Relaxed structures from a DFT study of Ni on C's site in C (Fd-3m)

They can include metastable forms and reference structures, such as a clean host or a free molecule. Learned potentials proposed many of the starting structures, and made any amorphous part.

A periodic cell (C255Ni, net moment 2 μB), relaxed in HSE06:
256
Lattice="-7.0907 7.0907 7.0907 7.0907 -7.0907 7.0907 7.0907 7.0907 -7.0907" pbc="T T T"
C 6.202 6.202 -6.2
C 7.088 5.319 -5.317
C 5.318 7.09 -5.316
C 6.203 4.431 -4.43
C 4.433 6.205 -4.43
C 3.548 3.546 -3.544
C 7.09 3.545 -3.546
C 5.319 5.318 -3.545
C 3.55 7.095 -3.545
C 2.664 2.662 -2.656
C 6.204 2.659 -2.659
C 4.434 4.432 -2.658
C 7.976 4.432 -2.661
C 2.668 6.214 -2.659
C 6.204 6.205 -2.659
C 4.433 7.979 -2.66
C 3.548 1.774 -1.772
C 7.09 1.772 -1.773
C 10.616 1.754 -1.753
C 5.319 3.544 -1.773
C 8.864 3.543 -1.775
C 1.787 3.553 -1.765
C 3.55 5.321 -1.772
C 7.091 5.317 -1.774
C 1.775 7.095 -1.774
C 5.318 7.091 -1.774
C 3.544 8.865 -1.776
C 2.663 0.889 -0.884
C 6.203 0.887 -0.887
C 9.728 0.879 -0.865
C 0.919 2.661 -0.854
C 4.434 2.66 -0.885
C 7.976 2.657 -0.886
C 2.667 4.436 -0.882
C 6.205 4.429 -0.889
C 0.89 6.211 -0.883
C 4.433 6.205 -0.888
C 2.656 7.98 -0.891
C 0 0 0.003
C 3.546 0.004 -0.002
C 7.088 0.001 0.002
C 10.631 -0.008 0.011
C 1.79 1.775 0.017
C 5.319 1.773 0
C 8.853 1.77 0.01
C 0.008 3.549 0.011
C 3.55 3.546 0.004
C 7.091 3.544 -0.001
C 1.775 5.321 0.003
C 5.318 5.313 -0.005
C -0.001 7.093 0.002
C 3.544 7.092 -0.003
C 1.755 8.866 -0.017
C 2.656 -0.88 0.883
C 6.202 -0.883 0.884
C 9.746 -0.89 0.893
C 0.888 0.888 0.89
C 4.433 0.888 0.887
C 7.971 0.886 0.892
C 11.521 0.884 0.89
C -0.885 2.66 0.89
C 2.668 2.659 0.896
C 6.204 2.659 0.887
C 9.749 2.657 0.887
C 0.89 4.435 0.893
C 4.433 4.43 0.887
C 7.978 4.429 0.885
C -0.887 6.21 0.892
C 2.66 6.206 0.888
C 6.204 6.192 0.874
C 0.882 7.978 0.884
C 4.426 7.981 0.877
C 2.627 9.752 0.853
C 0.879 11.525 0.883
C 3.51 8.877 1.731
C 3.541 -1.762 1.764
C 7.09 -1.77 1.773
C 10.637 -1.775 1.777
C 1.771 0.003 1.774
C 5.318 0.002 1.772
C 8.861 0.001 1.776
C 0 1.773 1.775
C 3.55 1.773 1.778
C 7.088 1.772 1.775
C 10.636 1.772 1.774
C -1.773 3.545 1.774
C 1.775 3.544 1.777
C 5.318 3.544 1.773
C 8.864 3.544 1.772
C -0.001 5.319 1.776
C 3.544 5.314 1.774
C 7.091 5.314 1.772
C -1.773 7.093 1.775
C 1.77 7.091 1.773
C 5.314 7.081 1.763
C -0.002 8.863 1.772
C -1.774 10.631 1.778
C 1.761 10.64 1.764
C 6.204 -2.652 2.659
C 9.754 -2.656 2.662
C 2.637 -2.638 2.652
C 0.88 -0.881 2.659
C 4.43 -0.883 2.657
C 7.979 -0.883 2.661
C -0.888 0.887 2.66
C 2.659 0.887 2.66
C 6.203 0.887 2.66
C 9.75 0.887 2.66
C -2.659 2.659 2.659
C 0.885 2.658 2.661
C 4.433 2.658 2.661
C 7.976 2.659 2.659
C -0.888 4.431 2.66
C 2.656 4.427 2.662
C 6.204 4.429 2.659
C -2.659 6.205 2.659
C 0.882 6.202 2.661
C 4.426 6.195 2.663
C -0.888 7.978 2.66
C 2.652 7.977 2.659
C -2.658 9.748 2.661
C 0.883 9.75 2.657
C 3.525 -3.526 3.527
C 1.762 -1.763 3.543
C 5.32 -1.77 3.543
C 8.88 -1.756 3.548
C -0.003 0.002 3.545
C 3.545 0.001 3.545
C 7.091 0.002 3.545
C -1.774 1.773 3.545
C 1.772 1.772 3.546
C 5.317 1.772 3.546
C 8.863 1.773 3.544
C -3.545 3.544 3.544
C -0.005 3.54 3.546
C 3.544 3.542 3.547
C 7.09 3.544 3.545
C -1.774 5.318 3.544
C 1.756 5.301 3.548
C 5.316 5.313 3.547
C -3.545 7.091 3.545
C -0.002 7.09 3.546
C -1.773 8.864 3.546
C 1.769 8.861 3.543
C 7.132 -3.511 3.559
C 3.51 7.049 3.559
C 4.438 -2.657 4.425
C 8.01 -2.627 4.434
C 2.658 -0.886 4.43
C 6.206 -0.883 4.433
C 0.886 0.886 4.431
C 4.431 0.886 4.432
C 7.976 0.888 4.43
C -0.889 2.657 4.431
C 2.658 2.656 4.432
C 6.202 2.658 4.43
C 9.748 2.66 4.429
C -2.66 4.432 4.429
C 0.876 4.422 4.432
C 4.428 4.426 4.435
C 7.976 4.43 4.43
C -4.43 6.205 4.43
C -0.888 6.205 4.43
C 2.627 6.171 4.434
C 6.2 6.194 4.437
C -2.658 7.979 4.43
C 0.883 7.975 4.433
C 2.657 9.743 4.425
C 6.374 -4.307 4.556
C 4.307 7.807 4.556
C 5.336 -3.526 5.338
C 3.548 -1.774 5.315
C 7.099 -1.762 5.322
C 1.773 -0.001 5.317
C 5.318 0.001 5.318
C -0.001 1.772 5.317
C 3.546 1.771 5.317
C 7.086 1.773 5.313
C -1.775 3.546 5.315
C 1.769 3.54 5.319
C 5.316 3.542 5.319
C 8.859 3.546 5.313
C -3.546 5.321 5.313
C -0.004 5.315 5.317
C 3.538 5.303 5.325
C 7.089 5.314 5.319
C -5.315 7.092 5.319
C -1.774 7.095 5.313
C 1.761 7.082 5.322
C 7.132 -5.305 5.353
C 5.304 7.049 5.353
C 6.204 -6.205 6.211
C 4.438 -4.438 6.206
C 2.662 -2.662 6.201
C 6.211 -2.638 6.226
C 0.888 -0.888 6.202
C 4.433 -0.886 6.205
C -0.887 0.886 6.202
C 2.661 0.885 6.202
C 6.203 0.887 6.204
C -2.662 2.662 6.199
C 0.885 2.657 6.203
C 4.431 2.656 6.205
C 7.967 2.659 6.195
C -4.436 4.436 6.196
C -0.889 4.434 6.2
C 2.654 4.423 6.209
C 6.201 4.427 6.207
C -2.659 6.214 6.195
C 0.879 6.2 6.208
C 4.429 6.171 6.236
C 5.32 -5.321 7.094
C 3.548 -3.548 7.089
C 1.774 -1.775 7.089
C 5.32 -1.763 7.101
C 0.001 -0.001 7.087
C 3.546 -0.001 7.09
C -1.775 1.774 7.085
C 1.778 1.772 7.085
C 5.317 1.772 7.091
C -0.001 3.546 7.087
C 3.544 3.54 7.094
C 7.086 3.544 7.088
C -3.553 3.553 7.076
C -5.321 5.321 7.088
C -1.776 5.335 7.073
C 1.77 5.315 7.093
C 5.315 5.301 7.108
C -2.662 4.464 7.944
C 4.433 -2.659 7.978
C 2.661 -0.888 7.975
C 0.898 0.886 7.965
C 4.432 0.886 7.978
C -0.891 2.664 7.967
C 2.66 2.657 7.978
C 6.202 2.658 7.978
C 0.884 4.431 7.979
C 4.431 4.422 7.987
C -1.786 3.58 8.822
C 3.546 -1.774 8.863
C 1.776 -0.001 8.862
C 0.01 1.776 8.853
C 3.546 1.772 8.864
C 1.776 3.546 8.864
C -2.784 2.783 9.58
C 2.661 -2.662 9.749
C 0.898 -0.899 9.75
C -0.806 0.805 9.669
C 2.661 0.886 9.75
C 0.896 2.664 9.754
C 1.778 -1.778 10.636
C 0.01 -0.01 10.639
C 1.778 1.774 10.638
Ni -1.825 1.824 10.688
C 0.896 0.891 11.528
C 0.884 -0.885 13.294

A periodic cell (C255Ni, charge -1, net moment 3 μB), relaxed in HSE06:
256
Lattice="-7.0907 7.0907 7.0907 7.0907 -7.0907 7.0907 7.0907 7.0907 -7.0907" pbc="T T T"
C 6.202 6.203 -6.201
C 7.086 5.321 -5.318
C 5.316 7.091 -5.316
C 6.203 4.431 -4.431
C 4.432 6.205 -4.43
C 3.546 3.545 -3.544
C 7.089 3.545 -3.546
C 5.317 5.318 -3.545
C 3.549 7.095 -3.544
C 2.661 2.66 -2.657
C 4.432 4.431 -2.659
C 7.974 4.433 -2.661
C 2.667 6.213 -2.659
C 6.203 6.205 -2.66
C 4.433 7.979 -2.659
C 2.659 9.749 -2.66
C 3.546 1.774 -1.772
C 7.089 1.772 -1.772
C 5.318 3.541 -1.776
C 8.862 3.543 -1.774
C 1.783 3.551 -1.767
C 3.548 5.321 -1.772
C 7.09 5.315 -1.776
C 1.775 7.094 -1.772
C 5.318 7.091 -1.774
C 3.545 8.864 -1.774
C 10.607 1.755 -1.744
C 2.661 0.888 -0.885
C 6.203 0.887 -0.886
C 9.722 0.887 -0.859
C 0.913 2.659 -0.859
C 4.432 2.659 -0.886
C 7.974 2.657 -0.885
C 2.665 4.435 -0.883
C 6.203 4.423 -0.894
C 0.889 6.211 -0.883
C 4.433 6.203 -0.889
C 2.657 7.979 -0.889
C 3.545 0.004 -0.002
C 7.086 0 0.003
C 10.63 -0.006 0.011
C 1.787 1.776 0.015
C 5.317 1.773 0
C 8.848 1.769 0.015
C 3.548 3.545 0.003
C 7.09 3.542 -0.002
C 0.005 3.551 0.011
C 1.775 5.321 0.003
C 5.321 5.304 -0.014
C -0.001 7.094 0.003
C 3.547 7.093 0
C 1.757 8.867 -0.014
C 2.655 -0.88 0.884
C 6.202 -0.884 0.885
C 9.746 -0.889 0.893
C 0.887 0.888 0.889
C 4.432 0.887 0.887
C 7.968 0.887 0.895
C 11.52 0.885 0.89
C -0.886 2.66 0.89
C 2.667 2.659 0.895
C 6.203 2.658 0.887
C 9.748 2.657 0.889
C 0.889 4.435 0.893
C 4.433 4.429 0.885
C 7.98 4.426 0.884
C -0.887 6.213 0.895
C 2.661 6.207 0.889
C 6.204 6.177 0.859
C 0.883 7.979 0.885
C 4.433 7.979 0.883
C -0.888 9.749 0.887
C 2.631 9.75 0.859
C 0.879 11.526 0.884
C 5.335 7.062 1.745
C 3.516 8.881 1.745
C 3.539 -1.762 1.767
C 7.088 -1.772 1.775
C 10.635 -1.775 1.777
C 1.769 0.004 1.773
C 5.316 0.001 1.773
C 8.86 0 1.777
C -0.001 1.774 1.774
C 3.549 1.774 1.777
C 7.086 1.772 1.777
C 10.636 1.772 1.774
C -1.772 3.545 1.774
C 1.775 3.545 1.777
C 5.318 3.544 1.773
C 8.865 3.542 1.773
C -0.001 5.321 1.777
C 3.547 5.317 1.775
C 7.096 5.307 1.767
C -1.772 7.095 1.777
C 1.771 7.093 1.775
C -0.002 8.864 1.773
C -1.774 10.632 1.777
C 1.761 10.642 1.767
C 6.202 -2.655 2.661
C 9.752 -2.658 2.661
C 2.631 -2.632 2.66
C 0.877 -0.878 2.66
C 4.43 -0.883 2.658
C 7.978 -0.884 2.661
C -0.889 0.888 2.66
C 2.659 0.887 2.66
C 6.202 0.887 2.661
C 9.749 0.887 2.66
C -2.658 2.657 2.66
C 0.885 2.659 2.66
C 4.433 2.658 2.661
C 7.976 2.658 2.66
C -0.888 4.431 2.66
C 2.657 4.429 2.661
C 6.205 4.429 2.658
C -2.659 6.205 2.66
C 0.883 6.203 2.661
C 4.433 6.201 2.661
C -0.888 7.979 2.661
C 2.654 7.979 2.661
C -2.659 9.748 2.661
C 0.883 9.751 2.658
C 3.516 -3.517 3.528
C 1.758 -1.758 3.542
C 5.317 -1.771 3.546
C 8.877 -1.758 3.549
C -0.005 0.004 3.545
C 3.545 0.001 3.545
C 7.09 0.001 3.547
C -1.773 1.773 3.546
C 1.772 1.773 3.546
C 5.317 1.773 3.546
C 8.863 1.773 3.546
C -3.542 3.541 3.545
C -0.005 3.541 3.547
C 3.545 3.544 3.547
C 7.09 3.544 3.545
C -1.773 5.318 3.546
C 1.757 5.304 3.549
C 5.317 5.316 3.546
C -3.545 7.091 3.545
C -0.002 7.091 3.547
C -1.773 8.863 3.546
C 1.77 8.863 3.546
C 7.119 -3.517 3.564
C 3.516 7.062 3.564
C 4.433 -2.655 4.43
C 8.004 -2.632 4.432
C 2.657 -0.884 4.43
C 6.205 -0.883 4.433
C 0.885 0.887 4.431
C 4.433 0.887 4.43
C 7.976 0.887 4.431
C -0.889 2.657 4.431
C 2.659 2.658 4.431
C 6.202 2.658 4.43
C -2.659 4.431 4.431
C 0.877 4.423 4.432
C 4.43 4.429 4.433
C 7.978 4.429 4.43
C -4.43 6.203 4.43
C -0.888 6.205 4.431
C 2.631 6.177 4.432
C 6.202 6.201 4.43
C -2.659 7.979 4.43
C 0.883 7.976 4.433
C -0.888 9.748 4.43
C 2.655 9.748 4.43
C 6.335 -4.301 4.563
C 4.3 7.846 4.563
C 7.119 -5.3 5.347
C 5.335 -3.517 5.347
C 3.547 -1.772 5.316
C 7.096 -1.762 5.324
C 1.775 0 5.315
C 5.318 0.001 5.318
C -0.001 1.772 5.317
C 3.549 1.772 5.314
C 7.086 1.774 5.314
C -1.774 3.545 5.317
C 1.769 3.542 5.318
C 5.316 3.544 5.318
C 8.86 3.545 5.315
C -3.546 5.321 5.315
C -0.004 5.315 5.318
C 3.539 5.307 5.324
C 7.088 5.317 5.316
C -1.774 7.095 5.314
C 1.761 7.085 5.324
C 5.299 7.062 5.347
C 6.202 -6.202 6.209
C 4.433 -4.434 6.209
C 2.661 -2.661 6.202
C 6.204 -2.632 6.232
C 0.889 -0.889 6.198
C 4.433 -0.884 6.206
C -0.886 0.885 6.202
C 2.667 0.887 6.196
C 6.203 0.887 6.204
C -2.661 2.66 6.202
C 0.887 2.657 6.202
C 4.432 2.658 6.204
C 7.968 2.659 6.196
C -4.435 4.435 6.198
C -0.889 4.433 6.202
C 2.655 4.425 6.208
C 6.202 4.429 6.206
C -2.659 6.213 6.196
C 0.879 6.201 6.208
C 4.431 6.177 6.232
C 7.088 -7.089 7.092
C 5.317 -5.318 7.093
C 3.547 -3.547 7.092
C 1.775 -1.776 7.088
C 5.321 -1.758 7.106
C 0.005 -0.006 7.08
C 3.548 0 7.088
C -1.773 1.773 7.089
C 1.787 1.769 7.077
C 5.317 1.773 7.091
C -0.003 3.543 7.09
C 3.545 3.542 7.094
C 7.086 3.545 7.088
C -3.552 3.551 7.08
C -5.322 5.321 7.088
C -1.777 5.333 7.077
C 1.769 5.315 7.094
C 5.314 5.304 7.106
C 4.433 -2.658 7.98
C 2.665 -0.889 7.974
C 0.913 0.887 7.95
C 4.432 0.887 7.978
C -0.889 2.657 7.974
C 2.661 2.657 7.976
C 0.883 4.429 7.98
C 4.431 4.423 7.986
C -2.659 4.459 7.95
C 0.028 1.755 8.835
C -1.791 3.574 8.835
C 3.548 -1.775 8.864
C 1.783 -0.006 8.858
C 3.546 1.772 8.864
C 1.773 3.543 8.866
C -0.756 0.755 9.619
C -2.791 2.79 9.619
C 2.661 0.885 9.749
C 2.667 -2.667 9.75
C 0.913 -0.914 9.75
C 0.89 2.657 9.752
C 1.787 -1.787 10.633
C 0.028 -0.028 10.618
Ni -1.773 1.773 10.637
C 1.774 1.773 10.636
C 0.89 0.888 11.521
C 1.773 0.002 12.407
C 0.883 -0.884 13.293

A periodic cell (C255Ni, charge +1, net moment 1 μB), relaxed in DD-r2SCAN (17.3% exact exchange):
256
Lattice="-7.0913 7.0913 7.0913 7.0913 -7.0913 7.0913 7.0913 7.0913 -7.0913" pbc="T T T"
C 7.091 7.089 -7.084
C 6.202 6.2 -6.197
C 7.088 5.319 -5.315
C 5.317 7.089 -5.313
C 6.204 4.43 -4.429
C 4.431 6.203 -4.428
C 6.203 7.978 -4.43
C 3.545 3.545 -3.544
C 7.091 3.545 -3.545
C 5.318 5.317 -3.544
C 3.546 7.092 -3.544
C 5.317 8.864 -3.545
C 2.66 2.66 -2.658
C 6.205 2.659 -2.659
C 4.432 4.431 -2.658
C 7.977 4.432 -2.661
C 2.662 6.209 -2.658
C 6.204 6.204 -2.66
C 4.431 7.978 -2.66
C 3.545 1.774 -1.773
C 7.091 1.773 -1.773
C 1.777 3.549 -1.769
C 5.318 3.544 -1.774
C 8.867 3.544 -1.774
C 3.546 5.319 -1.773
C 7.091 5.317 -1.774
C 1.773 7.093 -1.773
C 5.318 7.091 -1.774
C 3.544 8.865 -1.776
C 10.621 1.759 -1.741
C 2.659 0.89 -0.887
C 6.204 0.889 -0.888
C 9.728 0.875 -0.858
C 13.292 0.879 -0.87
C 0.901 2.664 -0.868
C 4.432 2.66 -0.887
C 7.977 2.657 -0.886
C 11.524 2.654 -0.874
C 2.662 4.435 -0.883
C 6.206 4.428 -0.89
C 0.888 6.21 -0.883
C 4.432 6.204 -0.888
C 2.657 7.98 -0.89
C 3.544 0.006 -0.004
C 7.088 0.003 0.001
C 10.631 -0.011 0.018
C 1.778 1.773 0.007
C 5.318 1.774 -0.001
C 8.854 1.771 0.012
C 12.409 1.77 0.009
C 0.002 3.548 0.008
C 3.546 3.545 0.001
C 7.091 3.544 -0.001
C 1.774 5.32 0.002
C 5.317 5.312 -0.006
C 0 7.093 0.002
C 3.545 7.092 -0.003
C 1.763 8.866 -0.011
C 2.654 -0.876 0.881
C 6.202 -0.879 0.882
C 9.745 -0.892 0.897
C 0.886 0.888 0.891
C 4.431 0.89 0.885
C 7.971 0.886 0.893
C 11.52 0.882 0.895
C -0.886 2.66 0.892
C 2.662 2.66 0.891
C 6.204 2.658 0.886
C 9.749 2.657 0.891
C 0.888 4.435 0.892
C 4.432 4.43 0.886
C 7.98 4.427 0.884
C -0.886 6.209 0.891
C 2.662 6.207 0.889
C 6.21 6.188 0.87
C 0.886 7.98 0.887
C 4.433 7.983 0.875
C -0.888 9.748 0.889
C 2.636 9.762 0.859
C 0.88 11.527 0.883
C 3.53 8.878 1.742
C 3.54 -1.756 1.762
C 7.091 -1.766 1.771
C 10.635 -1.778 1.78
C 1.77 0.004 1.773
C 5.317 0.005 1.771
C 8.861 0 1.778
C -0.001 1.773 1.776
C 3.546 1.774 1.774
C 7.088 1.773 1.776
C 10.635 1.772 1.777
C -1.773 3.546 1.775
C 1.773 3.545 1.775
C 5.318 3.544 1.773
C 8.864 3.544 1.774
C 0 5.32 1.775
C 3.545 5.315 1.774
C 7.093 5.311 1.771
C -1.773 7.093 1.775
C 1.776 7.093 1.775
C 5.317 7.078 1.76
C -0.001 8.864 1.774
C -1.774 10.631 1.78
C 1.763 10.644 1.767
C 2.636 -2.632 2.649
C 9.75 -2.66 2.663
C 6.201 -2.643 2.653
C 0.88 -0.88 2.659
C 4.429 -0.878 2.656
C 7.977 -0.883 2.661
C 2.658 0.889 2.659
C 6.203 0.888 2.66
C 9.749 0.886 2.662
C -2.66 2.659 2.661
C 0.885 2.659 2.661
C 4.431 2.658 2.66
C 7.976 2.658 2.66
C -0.887 4.433 2.66
C 2.657 4.428 2.662
C 6.205 4.427 2.659
C -2.659 6.205 2.659
C 0.886 6.205 2.662
C 4.433 6.192 2.665
C 7.992 6.187 2.655
C -0.887 7.978 2.66
C 2.661 7.984 2.666
C -2.66 9.748 2.663
C 0.885 9.752 2.658
C 3.53 -3.514 3.532
C 7.102 -3.53 3.543
C 1.763 -1.761 3.544
C 5.318 -1.764 3.543
C 8.869 -1.766 3.546
C -0.003 0.002 3.546
C 3.544 0.004 3.545
C 7.09 0.003 3.546
C 1.772 1.773 3.546
C 5.317 1.773 3.546
C 8.863 1.773 3.546
C -3.545 3.545 3.545
C -0.003 3.543 3.546
C 3.544 3.542 3.547
C 7.09 3.543 3.546
C -1.774 5.32 3.545
C 1.763 5.307 3.548
C 5.318 5.309 3.549
C 8.869 5.311 3.546
C -0.001 7.092 3.546
C 7.102 7.076 3.549
C -1.773 8.864 3.546
C 1.773 8.864 3.546
Ni 5.205 8.864 3.546
C 3.53 7.06 3.56
C 4.433 -2.647 4.427
C 7.992 -2.641 4.437
C 2.657 -0.883 4.43
C 6.205 -0.881 4.433
C 0.885 0.887 4.431
C 4.431 0.887 4.432
C 7.976 0.888 4.432
C -0.889 2.659 4.431
C 2.658 2.657 4.433
C 6.203 2.657 4.432
C 9.749 2.659 4.43
C -2.661 4.434 4.429
C 0.88 4.426 4.433
C 4.429 4.424 4.436
C 7.977 4.428 4.431
C -0.888 6.207 4.43
C 2.636 6.177 4.444
C 6.201 6.189 4.439
C -2.66 7.981 4.43
C 0.885 7.976 4.434
C 2.661 9.745 4.427
C 6.305 -4.339 4.525
C 4.325 7.805 4.605
C 7.102 -5.321 5.334
C 5.317 -3.532 5.332
C 3.545 -1.769 5.318
C 7.093 -1.765 5.322
C 1.773 0.001 5.317
C 5.318 0.002 5.319
C -0.001 1.773 5.316
C 3.546 1.772 5.318
C 7.088 1.773 5.317
C -1.774 3.548 5.314
C 1.77 3.541 5.319
C 5.317 3.541 5.321
C 8.861 3.546 5.315
C -3.547 5.323 5.313
C -0.003 5.318 5.316
C 3.54 5.301 5.33
C 7.091 5.312 5.322
C -5.319 7.091 5.319
C -1.774 7.098 5.312
C 1.763 7.085 5.326
C 5.312 7.038 5.372
C 2.662 -2.661 6.203
C 6.21 -2.643 6.222
C 0.888 -0.889 6.201
C 4.432 -0.884 6.206
C -0.886 0.886 6.2
C 2.662 0.885 6.202
C 6.204 0.887 6.206
C -2.662 2.663 6.197
C 0.886 2.658 6.202
C 4.431 2.656 6.207
C 7.971 2.66 6.199
C -4.437 4.438 6.195
C -0.889 4.437 6.198
C 2.654 4.422 6.211
C 6.202 4.425 6.21
C -2.661 6.218 6.193
C 0.88 6.201 6.209
C 4.427 6.163 6.248
C 7.975 6.205 6.205
C 3.545 -3.546 7.095
C 1.774 -1.775 7.09
C 5.317 -1.766 7.098
C 0.002 -0.003 7.084
C 3.546 0 7.091
C -1.773 1.776 7.083
C 1.778 1.773 7.085
C 5.318 1.771 7.093
C 0 3.548 7.085
C 3.544 3.539 7.097
C 7.088 3.543 7.091
C -3.551 3.557 7.074
C -5.322 5.322 7.089
C -1.775 5.34 7.07
C 1.77 5.315 7.095
C 5.316 5.297 7.114
C -2.664 4.474 7.936
C 4.432 -2.659 7.981
C 2.662 -0.889 7.975
C 0.901 0.882 7.96
C 4.432 0.886 7.979
C -0.89 2.666 7.962
C 2.659 2.656 7.979
C 0.884 4.432 7.979
C 4.43 4.419 7.991
C 0.011 1.775 8.849
C -1.779 3.599 8.812
C 3.546 -1.774 8.865
C 1.777 -0.003 8.862
C 3.545 1.771 8.865
C 1.773 3.545 8.865
C -2.766 2.832 9.578
C 2.662 -2.663 9.75
C -0.786 0.794 9.658
C 2.66 0.885 9.75
C 0.891 2.659 9.751
C 3.545 0.001 10.636
C 1.774 1.773 10.637
C 2.659 -0.886 11.52
C 0.891 0.887 11.523
